Relaxed structures: Pnma MoO3(100) on Pna21 BiInO3(110)

5 cells of MoO3(100) on 1 of BiInO3(110), with [02-1] along [1-10]; the film is strained by −0.2% and −5.0% in the plane and +2.5% along its normal. The learned potential PET-MAD placed the film on the substrate, for up to three pairs of terminations. DFT then relaxed up to 6 Å on each side of the interface, with the rest of the substrate held and the rest of the film rigid, and the same atoms of each slab alone.

The interface (20 Bi, 20 In, 30 Mo and 150 O atoms), relaxed in r2SCAN+rVV10:
220
Lattice="8.1991 0 0 0 8.3225 0 0 0 56" pbc="T T F"
O 3.09 5.416 6.549
Bi 1.261 4.362 6.564
O 2.349 2.658 6.736
Bi 4.95 4.159 6.866
O 7.081 3.834 7.768
O 5.376 6.034 7.768
O 5.213 1.299 8.308
In 3.099 1.834 8.476
In 3.251 6.17 8.522
In 7.194 1.912 8.62
O 1.119 5.329 8.553
O 2.621 8.103 8.566
In 7.242 5.916 8.684
O 3.977 3.887 8.762
O 7.491 7.995 9.129
O 0.988 1.921 9.303
Bi 5.25 0.14 10.286
Bi 1.196 8.311 10.288
O 6.73 5.253 10.618
O 3.694 6.002 10.607
O 3.462 1.424 10.663
O 6.447 1.985 10.654
Bi 4.791 4.104 10.877
Bi 0.742 4.079 11.008
O 0.891 6.053 11.933
O 2.623 3.877 12.124
O 0.854 1.204 12.271
O 6.38 8.034 12.4
In 2.922 1.855 12.677
In 7.024 1.855 12.68
In 2.926 6.017 12.679
In 7.023 6.017 12.676
O 7.666 3.872 12.956
O 4.994 5.366 13.085
O 3.162 8.034 13.337
O 4.948 1.941 13.399
Bi 1.009 8.309 14.489
Bi 5.099 8.309 14.479
O 2.078 1.941 14.706
O 2.394 5.366 14.679
O 7.619 6.102 14.743
O 7.304 1.204 14.77
Bi 0.489 4.148 14.959
Bi 4.598 4.148 14.97
O 4.749 6.102 16.05
O 6.535 3.872 16.111
O 4.703 1.204 16.363
O 2.031 8.034 16.492
In 2.675 1.855 16.772
In 6.772 1.855 16.769
In 2.673 6.017 16.768
In 6.776 6.017 16.771
O 3.317 3.872 17.048
O 0.645 5.366 17.177
O 7.012 8.034 17.429
O 0.599 1.941 17.491
Bi 0.75 8.309 18.571
Bi 4.859 8.309 18.581
O 5.928 1.941 18.798
O 6.244 5.366 18.771
O 3.27 6.102 18.834
O 2.954 1.204 18.861
Bi 0.249 4.148 19.062
Bi 4.339 4.148 19.051
O 0.4 6.102 20.142
O 2.186 3.872 20.203
O 0.354 1.204 20.455
O 5.881 8.034 20.584
In 2.422 1.855 20.861
In 6.525 1.855 20.864
In 2.426 6.017 20.863
In 6.523 6.017 20.86
O 7.167 3.872 21.14
O 4.495 5.366 21.269
O 2.743 8.04 21.41
O 4.458 1.923 21.634
Bi 4.6 8.258 22.569
Bi 0.554 8.255 22.675
O 6.823 1.088 22.914
O 1.65 1.838 22.907
O 1.871 5.612 22.866
O 7.102 6.142 22.889
Bi 4.219 4.168 23.25
Bi 0.124 4.309 23.247
O 4.395 6.084 24.206
O 6.062 3.828 24.405
O 1.373 8.044 24.759
O 4.259 1.159 24.907
In 6.328 1.742 24.86
O 2.759 3.938 24.887
In 6.388 6.081 24.936
In 2.136 1.986 24.969
In 2.264 6.009 25.045
O 0.163 5.411 25.211
O 8.193 1.892 25.742
O 6.491 7.995 25.761
Bi 0.422 0.051 26.709
O 3.088 6.809 26.734
O 2.294 1.285 26.921
Bi 4.123 0.209 26.977
O 4.196 3.038 29.04
O 0.899 4.943 29.044
O 7.395 1.341 29.07
O 5.825 6.583 29.07
O 2.506 8.079 29.172
Mo 7.452 1.501 30.748
Mo 4.182 3.166 30.706
Mo 0.911 4.86 30.708
Mo 5.834 6.514 30.747
Mo 2.541 8.161 30.849
O 0.05 3.105 30.94
O 4.963 4.772 30.973
O 3.34 1.437 31.096
O 6.604 8.096 31.143
O 2.484 3.887 31.222
O 1.672 6.433 31.155
O 0.833 0.577 31.331
O 5.774 2.232 31.284
O 7.393 5.545 31.27
O 4.13 7.207 31.333
O 7.421 1.444 33.237
O 4.141 3.1 33.227
O 0.854 4.731 33.233
O 5.776 6.399 33.245
O 2.498 8.082 33.241
O 4.932 0.525 33.443
O 1.661 2.185 33.437
O 6.566 3.855 33.432
O 3.278 5.519 33.436
O 0.004 7.183 33.44
Mo 0.763 0.439 33.775
Mo 5.685 2.105 33.775
Mo 2.415 3.763 33.776
Mo 7.341 5.421 33.775
Mo 4.062 7.084 33.775
O 0.799 0.488 35.441
O 5.719 2.153 35.441
O 2.439 3.817 35.441
O 7.359 5.482 35.441
O 4.079 7.146 35.441
O 3.26 1.323 36.075
O 8.179 2.987 36.075
O 4.899 4.652 36.075
O 1.62 6.316 36.075
O 6.539 7.981 36.075
Mo 3.237 1.263 37.745
Mo 8.157 2.928 37.745
Mo 4.877 4.592 37.745
Mo 1.597 6.257 37.745
Mo 6.517 7.921 37.745
O 7.428 1.333 38.068
O 4.148 2.997 38.068
O 0.869 4.662 38.068
O 5.788 6.326 38.068
O 2.509 7.991 38.068
O 4.978 0.579 38.282
O 1.699 2.243 38.282
O 6.618 3.908 38.282
O 3.339 5.572 38.282
O 0.059 7.237 38.282
O 3.337 1.41 40.209
O 0.057 3.074 40.209
O 4.976 4.739 40.209
O 1.697 6.403 40.209
O 6.616 8.068 40.209
O 0.897 0.651 40.421
O 5.816 2.316 40.421
O 2.537 3.98 40.421
O 7.456 5.645 40.421
O 4.177 7.309 40.421
Mo 5.07 0.732 40.748
Mo 1.79 2.397 40.748
Mo 6.71 4.061 40.748
Mo 3.43 5.726 40.748
Mo 0.15 7.39 40.748
O 5.046 0.677 42.419
O 1.766 2.342 42.419
O 6.686 4.006 42.419
O 3.406 5.671 42.419
O 0.126 7.335 42.419
O 7.51 1.51 43.053
O 4.231 3.175 43.053
O 0.951 4.839 43.053
O 5.87 6.504 43.053
O 2.591 8.168 43.053
Mo 7.537 1.562 44.721
Mo 4.258 3.226 44.721
Mo 0.978 4.891 44.721
Mo 5.897 6.555 44.721
Mo 2.618 8.22 44.721
O 3.395 1.462 45.059
O 0.115 3.126 45.059
O 5.035 4.791 45.059
O 1.755 6.455 45.059
O 6.674 8.12 45.059
O 0.903 0.574 45.247
O 5.822 2.238 45.247
O 2.543 3.903 45.247
O 7.462 5.567 45.247
O 4.182 7.232 45.247
O 7.483 1.442 47.21
O 4.203 3.107 47.21
O 0.924 4.772 47.21
O 5.843 6.436 47.21
O 2.564 8.101 47.21
O 5.011 0.538 47.419
O 1.731 2.203 47.419
O 6.651 3.867 47.419
O 3.371 5.532 47.419
O 0.091 7.196 47.419
Mo 0.823 0.469 47.755
Mo 5.742 2.134 47.755
Mo 2.462 3.798 47.755
Mo 7.382 5.463 47.755
Mo 4.102 7.127 47.755
O 0.834 0.52 49.417
O 5.754 2.184 49.417
O 2.474 3.849 49.417
O 7.394 5.513 49.417
O 4.114 7.178 49.417

The strained slab of Pnma MoO3(100) alone (30 Mo and 90 O atoms), relaxed in r2SCAN+rVV10:
120
Lattice="8.1991 0 0 0 8.3225 0 0 0 33.6" pbc="T T F"
O 7.446 1.544 6.679
O 4.167 3.21 6.678
O 0.889 4.877 6.678
O 5.809 6.542 6.679
O 2.528 8.204 6.679
Mo 7.468 1.596 8.342
Mo 4.188 3.261 8.341
Mo 0.909 4.925 8.341
Mo 5.828 6.59 8.342
Mo 2.548 8.254 8.342
O 3.297 1.514 8.685
O 0.017 3.179 8.682
O 4.937 4.843 8.682
O 1.657 6.508 8.685
O 6.576 8.172 8.686
O 0.811 0.605 8.878
O 5.731 2.27 8.878
O 2.451 3.934 8.877
O 7.37 5.598 8.877
O 4.091 7.263 8.878
O 7.394 1.477 10.844
O 4.115 3.142 10.844
O 0.835 4.806 10.844
O 5.754 6.47 10.844
O 2.475 8.135 10.844
O 4.891 0.577 11.032
O 1.611 2.242 11.032
O 6.531 3.906 11.032
O 3.251 5.571 11.032
O 8.17 7.235 11.033
Mo 0.76 0.47 11.376
Mo 5.679 2.135 11.376
Mo 2.4 3.799 11.376
Mo 7.319 5.464 11.376
Mo 4.04 7.128 11.376
O 0.787 0.521 13.043
O 5.707 2.186 13.043
O 2.427 3.85 13.043
O 7.347 5.515 13.043
O 4.067 7.179 13.043
O 3.248 1.355 13.677
O 8.167 3.02 13.677
O 4.888 4.685 13.677
O 1.608 6.349 13.677
O 6.527 8.014 13.677
Mo 3.225 1.296 15.346
Mo 8.145 2.96 15.346
Mo 4.865 4.625 15.346
Mo 1.585 6.289 15.346
Mo 6.505 7.954 15.346
O 7.416 1.365 15.669
O 4.136 3.03 15.669
O 0.857 4.694 15.669
O 5.776 6.359 15.669
O 2.497 8.024 15.669
O 4.966 0.611 15.883
O 1.687 2.276 15.883
O 6.606 3.94 15.883
O 3.327 5.605 15.883
O 0.047 7.269 15.883
O 3.325 1.442 17.811
O 0.045 3.107 17.811
O 4.964 4.771 17.811
O 1.685 6.436 17.811
O 6.604 8.1 17.811
O 0.885 0.684 18.023
O 5.805 2.348 18.023
O 2.525 4.013 18.023
O 7.444 5.677 18.023
O 4.165 7.342 18.023
Mo 5.058 0.765 18.35
Mo 1.778 2.429 18.35
Mo 6.698 4.094 18.35
Mo 3.418 5.758 18.35
Mo 0.139 7.423 18.35
O 5.034 0.71 20.021
O 1.754 2.375 20.021
O 6.674 4.039 20.021
O 3.394 5.704 20.021
O 0.114 7.368 20.021
O 7.498 1.543 20.654
O 4.219 3.208 20.654
O 0.939 4.872 20.654
O 5.859 6.537 20.654
O 2.579 8.201 20.654
Mo 7.525 1.594 22.322
Mo 4.246 3.259 22.322
Mo 0.966 4.923 22.322
Mo 5.885 6.588 22.322
Mo 2.606 8.252 22.322
O 3.383 1.495 22.661
O 0.103 3.159 22.661
O 5.023 4.824 22.661
O 1.743 6.488 22.661
O 6.663 8.153 22.661
O 0.891 0.606 22.849
O 5.81 2.271 22.849
O 2.531 3.935 22.849
O 7.45 5.6 22.849
O 4.17 7.264 22.849
O 7.471 1.475 24.811
O 4.191 3.14 24.811
O 0.912 4.804 24.811
O 5.831 6.469 24.811
O 2.552 8.133 24.811
O 4.999 0.571 25.021
O 1.719 2.236 25.021
O 6.639 3.9 25.021
O 3.359 5.565 25.021
O 0.08 7.229 25.021
Mo 0.811 0.502 25.357
Mo 5.73 2.166 25.357
Mo 2.451 3.831 25.357
Mo 7.37 5.495 25.357
Mo 4.09 7.16 25.357
O 0.822 0.553 27.019
O 5.742 2.217 27.019
O 2.462 3.882 27.019
O 7.382 5.546 27.019
O 4.102 7.211 27.019

The interface (20 Bi, 20 In, 30 Mo and 150 O atoms), relaxed in r2SCAN+rVV10:
220
Lattice="8.1991 0 0 0 8.3225 0 0 0 57.6" pbc="T T F"
Bi 1.804 0.416 7.065
O 2.711 2.173 7.538
O 8.114 0.907 7.567
Bi 5.139 3.819 8.011
O 7.079 3.942 8.849
O 5.202 5.979 8.775
O 5.282 1.857 9.027
O 2.564 8.061 9.037
In 7.414 1.817 9.284
In 7.22 5.972 9.545
In 3.12 1.898 9.553
In 3.18 6.12 9.586
O 3.714 3.993 9.715
O 1.121 5.635 9.999
O 7.459 8 10.21
O 1.075 1.941 10.323
Bi 5.439 0.095 11.318
Bi 1.204 8.309 11.316
O 6.731 5.35 11.546
O 3.477 1.27 11.585
O 6.498 1.951 11.553
O 3.807 6.123 11.611
Bi 0.74 4.209 11.737
Bi 4.824 4.16 11.814
O 2.684 3.883 12.926
O 0.893 6.141 12.908
O 0.854 1.204 13.185
O 6.38 8.034 13.315
In 2.922 1.855 13.592
In 7.024 1.855 13.594
In 2.926 6.017 13.593
In 7.023 6.017 13.59
O 7.666 3.872 13.87
O 4.994 5.366 14
O 4.948 1.941 14.313
O 3.162 8.034 14.251
Bi 1.009 8.309 15.403
Bi 5.099 8.309 15.393
O 2.078 1.941 15.62
O 2.394 5.366 15.593
O 7.304 1.204 15.684
O 7.619 6.102 15.657
Bi 0.489 4.148 15.873
Bi 4.598 4.148 15.884
O 6.535 3.872 17.026
O 4.749 6.102 16.964
O 4.703 1.204 17.277
O 2.031 8.034 17.406
In 2.675 1.855 17.686
In 6.772 1.855 17.684
In 2.673 6.017 17.682
In 6.776 6.017 17.685
O 3.317 3.872 17.962
O 0.645 5.366 18.091
O 7.012 8.034 18.343
O 0.599 1.941 18.405
Bi 0.75 8.309 19.485
Bi 4.859 8.309 19.495
O 5.928 1.941 19.712
O 6.244 5.366 19.685
O 3.27 6.102 19.749
O 2.954 1.204 19.776
Bi 0.249 4.148 19.976
Bi 4.339 4.148 19.965
O 2.186 3.872 21.117
O 0.4 6.102 21.056
O 0.354 1.204 21.369
O 5.881 8.034 21.498
In 2.422 1.855 21.776
In 6.525 1.855 21.778
In 2.426 6.017 21.777
In 6.523 6.017 21.774
O 7.167 3.872 22.054
O 4.495 5.366 22.183
O 4.456 1.973 22.451
O 2.663 8.045 22.451
Bi 0.51 0.01 23.566
Bi 4.59 0.059 23.639
O 1.536 1.97 23.749
O 6.815 1.2 23.831
O 1.849 5.407 23.751
O 7.035 6.105 23.82
Bi 4.152 4.131 24.071
Bi 8.096 4.247 24.055
O 4.261 6.111 25.013
O 6.075 3.832 25.168
O 4.222 1.487 25.36
O 1.621 8.152 25.603
In 6.332 1.807 25.846
In 2.151 1.95 25.785
In 2.202 6.058 25.757
In 6.129 6.006 26.055
O 2.786 3.902 26.274
O 0.059 6 26.317
O 6.485 8.106 26.519
O 0.151 1.811 26.599
Bi 0.229 7.959 27.377
O 5.397 5.121 27.757
O 2.593 6.369 27.753
Bi 3.515 4.617 28.283
O 2.384 1.531 30.153
O 5.654 3.127 30.171
O 0.763 4.905 30.153
O 4.023 6.599 30.208
O 7.238 8.256 30.182
Mo 2.396 1.513 31.828
Mo 5.678 3.163 31.841
Mo 0.755 4.848 31.822
Mo 4.039 6.516 31.879
Mo 7.307 8.183 31.856
O 1.538 3.255 32.131
O 4.813 4.908 32.127
O 8.093 6.59 32.138
O 6.453 1.586 32.229
O 3.172 8.255 32.194
O 0.688 0.813 32.37
O 3.963 2.474 32.375
O 7.251 4.14 32.354
O 2.328 5.801 32.388
O 5.612 7.466 32.419
O 2.341 1.62 34.333
O 5.62 3.285 34.331
O 0.702 4.942 34.331
O 3.986 6.601 34.331
O 7.27 8.266 34.336
O 4.771 0.85 34.533
O 8.047 2.513 34.525
O 3.129 4.178 34.529
O 6.413 5.841 34.53
O 1.496 7.51 34.528
Mo 0.624 0.946 34.87
Mo 3.899 2.609 34.869
Mo 7.179 4.271 34.869
Mo 2.255 5.935 34.869
Mo 5.541 7.602 34.869
O 0.645 0.891 36.535
O 3.925 2.556 36.535
O 7.205 4.22 36.535
O 2.285 5.885 36.535
O 5.565 7.549 36.535
O 3.106 0.057 37.169
O 6.385 1.722 37.169
O 1.466 3.386 37.169
O 4.745 5.051 37.169
O 8.025 6.715 37.169
Mo 3.083 0.117 38.839
Mo 6.363 1.781 38.839
Mo 1.443 3.446 38.839
Mo 4.723 5.11 38.839
Mo 8.003 6.775 38.839
O 7.274 0.047 39.162
O 2.355 1.712 39.162
O 5.634 3.376 39.162
O 0.715 5.041 39.162
O 3.994 6.705 39.162
O 4.824 0.801 39.376
O 8.104 2.466 39.376
O 3.185 4.13 39.376
O 6.464 5.795 39.376
O 1.545 7.459 39.376
O 6.462 1.635 41.304
O 1.543 3.299 41.304
O 4.822 4.964 41.304
O 8.102 6.628 41.304
O 3.183 8.293 41.304
O 0.743 0.729 41.515
O 4.023 2.393 41.515
O 7.302 4.058 41.515
O 2.383 5.722 41.515
O 5.663 7.387 41.515
Mo 4.916 0.648 41.843
Mo 8.196 2.312 41.843
Mo 3.276 3.977 41.843
Mo 6.556 5.641 41.843
Mo 1.636 7.306 41.843
O 4.892 0.702 43.513
O 8.171 2.367 43.513
O 3.252 4.031 43.513
O 6.532 5.696 43.513
O 1.612 7.36 43.513
O 2.437 1.534 44.147
O 5.716 3.199 44.147
O 0.797 4.863 44.147
O 4.077 6.527 44.147
O 7.356 8.192 44.147
Mo 2.464 1.483 45.815
Mo 5.743 3.147 45.815
Mo 0.824 4.812 45.815
Mo 4.104 6.476 45.815
Mo 7.383 8.141 45.815
O 6.521 1.583 46.154
O 1.601 3.247 46.154
O 4.881 4.912 46.154
O 8.16 6.576 46.154
O 3.241 8.241 46.154
O 0.749 0.806 46.341
O 4.029 2.471 46.341
O 7.308 4.135 46.341
O 2.389 5.8 46.341
O 5.668 7.464 46.341
O 2.41 1.602 48.304
O 5.689 3.266 48.304
O 0.77 4.931 48.304
O 4.05 6.595 48.304
O 7.329 8.26 48.304
O 4.857 0.842 48.514
O 8.137 2.506 48.514
O 3.217 4.171 48.514
O 6.497 5.835 48.514
O 1.577 7.5 48.514
Mo 0.669 0.911 48.849
Mo 3.948 2.575 48.849
Mo 7.228 4.24 48.849
Mo 2.309 5.904 48.849
Mo 5.588 7.569 48.849
O 0.68 0.86 50.511
O 3.96 2.525 50.511
O 7.24 4.189 50.511
O 2.32 5.854 50.511
O 5.6 7.518 50.511

The interface (20 Bi, 20 In, 30 Mo and 150 O atoms), relaxed in r2SCAN+rVV10:
220
Lattice="8.1991 0 0 0 8.3225 0 0 0 56" pbc="T T F"
O 7.998 5.926 6.689
O 2.916 5.25 6.759
Bi 0.975 4.319 6.986
Bi 4.972 4.267 7.001
O 6.957 3.767 8.076
O 5.208 6.026 8.071
O 5.197 1.103 8.447
O 2.432 8.136 8.537
In 7.249 6.088 8.643
In 3.117 6.223 8.617
In 3.215 1.72 8.791
In 7.141 1.853 8.814
O 3.892 3.711 8.793
O 1.152 5.233 9.004
O 1.049 1.975 9.367
O 7.469 8.073 9.363
Bi 1.214 0.002 10.469
Bi 5.324 8.304 10.508
O 6.738 5.413 10.689
O 3.674 6.054 10.703
O 6.377 1.946 10.818
O 3.415 1.198 10.86
Bi 4.835 4.208 10.932
Bi 0.738 4.132 11.031
O 2.688 3.87 12.136
O 0.906 6.073 12.072
O 0.854 1.204 12.407
O 6.38 8.034 12.536
In 2.922 1.855 12.813
In 7.024 1.855 12.816
In 2.926 6.017 12.815
In 7.023 6.017 12.812
O 7.666 3.872 13.092
O 4.994 5.366 13.221
O 4.948 1.941 13.534
O 3.162 8.034 13.473
Bi 1.009 8.309 14.625
Bi 5.099 8.309 14.614
O 2.078 1.941 14.842
O 2.394 5.366 14.815
O 7.304 1.204 14.905
O 7.619 6.102 14.878
Bi 0.489 4.148 15.095
Bi 4.598 4.148 15.105
O 6.535 3.872 16.247
O 4.749 6.102 16.185
O 4.703 1.204 16.499
O 2.031 8.034 16.628
In 2.675 1.855 16.908
In 6.772 1.855 16.905
In 2.673 6.017 16.904
In 6.776 6.017 16.907
O 3.317 3.872 17.184
O 0.645 5.366 17.313
O 0.599 1.941 17.626
O 7.012 8.034 17.565
Bi 0.75 8.309 18.706
Bi 4.859 8.309 18.717
O 5.928 1.941 18.933
O 6.244 5.366 18.907
O 2.954 1.204 18.997
O 3.27 6.102 18.97
Bi 0.249 4.148 19.197
Bi 4.339 4.148 19.187
O 2.186 3.872 20.339
O 0.4 6.102 20.277
O 0.354 1.204 20.591
O 5.881 8.034 20.72
In 2.422 1.855 20.997
In 6.525 1.855 21
In 2.426 6.017 20.999
In 6.523 6.017 20.996
O 7.167 3.872 21.276
O 4.495 5.366 21.405
O 4.442 1.916 21.741
O 2.654 8.034 21.68
Bi 4.601 8.293 22.786
Bi 0.505 0.049 22.889
O 1.923 5.37 22.951
O 7.17 6.113 22.996
O 6.798 1.232 23.113
O 1.642 1.913 23.089
Bi 0.039 4.16 23.296
Bi 4.143 4.169 23.347
O 6.081 3.91 24.413
O 4.299 6.108 24.447
O 4.176 1.097 24.722
In 2.147 5.887 25.035
In 6.412 6.009 25.005
O 1.46 7.871 25.004
In 6.296 1.922 25.144
In 2.22 2.028 25.178
O 2.896 3.95 25.219
O 0.16 5.246 25.336
O 0.131 1.855 25.721
O 6.568 7.929 25.714
Bi 0.376 0.117 26.84
Bi 4.359 0.137 26.765
O 5.461 1.815 27.043
O 2.416 1.088 27.059
O 0.297 1.889 28.946
O 3.617 3.741 28.887
O 2.129 6.808 28.944
O 6.916 5.398 28.958
O 5.505 8.243 29.062
Mo 3.66 3.629 30.544
Mo 0.381 1.957 30.621
Mo 6.931 5.289 30.628
Mo 2.039 6.912 30.624
Mo 5.331 0.248 30.71
O 4.534 1.848 30.707
O 1.252 0.188 30.852
O 7.822 3.548 30.927
O 2.913 5.195 31.02
O 2.107 2.633 31.091
O 5.384 4.274 31.108
O 0.478 5.967 31.144
O 6.19 6.823 31.143
O 7.024 0.984 31.218
O 3.736 7.641 31.201
O 5.353 0.198 33.076
O 0.458 1.836 33.081
O 3.743 3.474 33.093
O 7.019 5.139 33.114
O 2.078 6.845 33.102
O 2.934 0.945 33.307
O 6.226 2.608 33.314
O 1.319 4.277 33.303
O 4.58 5.938 33.313
O 7.848 7.597 33.317
Mo 7.092 0.864 33.643
Mo 2.17 2.526 33.646
Mo 5.436 4.181 33.647
Mo 0.517 5.845 33.646
Mo 3.792 7.513 33.644
O 7.054 0.906 35.31
O 2.134 2.571 35.31
O 5.414 4.235 35.31
O 0.494 5.9 35.31
O 3.774 7.564 35.31
O 1.314 0.076 35.944
O 4.593 1.74 35.944
O 7.873 3.405 35.944
O 2.954 5.069 35.944
O 6.233 6.734 35.944
Mo 1.336 0.016 37.613
Mo 4.616 1.681 37.613
Mo 7.895 3.345 37.613
Mo 2.976 5.01 37.613
Mo 6.256 6.674 37.613
O 5.344 0.086 37.936
O 0.425 1.75 37.936
O 3.705 3.415 37.936
O 6.984 5.079 37.936
O 2.065 6.744 37.936
O 2.874 0.996 38.15
O 6.154 2.661 38.15
O 1.235 4.325 38.15
O 4.514 5.99 38.15
O 7.794 7.654 38.15
O 1.237 0.163 40.078
O 4.516 1.827 40.078
O 7.796 3.492 40.078
O 2.877 5.156 40.078
O 6.156 6.821 40.078
O 6.956 1.069 40.29
O 2.036 2.733 40.29
O 5.316 4.398 40.29
O 0.397 6.062 40.29
O 3.676 7.727 40.29
Mo 2.783 1.15 40.617
Mo 6.063 2.814 40.617
Mo 1.143 4.479 40.617
Mo 4.423 6.143 40.617
Mo 7.702 7.808 40.617
O 2.807 1.095 42.288
O 6.087 2.76 42.288
O 1.167 4.424 42.288
O 4.447 6.089 42.288
O 7.727 7.753 42.288
O 5.262 0.264 42.921
O 0.343 1.928 42.921
O 3.622 3.592 42.921
O 6.902 5.257 42.921
O 1.982 6.921 42.921
Mo 5.235 0.315 44.589
Mo 0.316 1.979 44.589
Mo 3.595 3.644 44.589
Mo 6.875 5.308 44.589
Mo 1.956 6.973 44.589
O 1.179 0.215 44.928
O 4.458 1.879 44.928
O 7.738 3.544 44.928
O 2.818 5.208 44.928
O 6.098 6.873 44.928
O 6.95 0.991 45.116
O 2.031 2.656 45.116
O 5.31 4.32 45.116
O 0.391 5.985 45.116
O 3.671 7.649 45.116
O 5.289 0.196 47.079
O 0.37 1.86 47.079
O 3.649 3.525 47.079
O 6.929 5.189 47.079
O 2.01 6.854 47.079
O 2.842 0.956 47.288
O 6.122 2.62 47.288
O 1.202 4.285 47.288
O 4.482 5.949 47.288
O 7.761 7.614 47.288
Mo 7.03 0.887 47.624
Mo 2.111 2.551 47.624
Mo 5.39 4.216 47.624
Mo 0.471 5.88 47.624
Mo 3.751 7.545 47.624
O 7.019 0.937 49.286
O 2.099 2.602 49.286
O 5.379 4.266 49.286
O 0.459 5.931 49.286
O 3.739 7.595 49.286
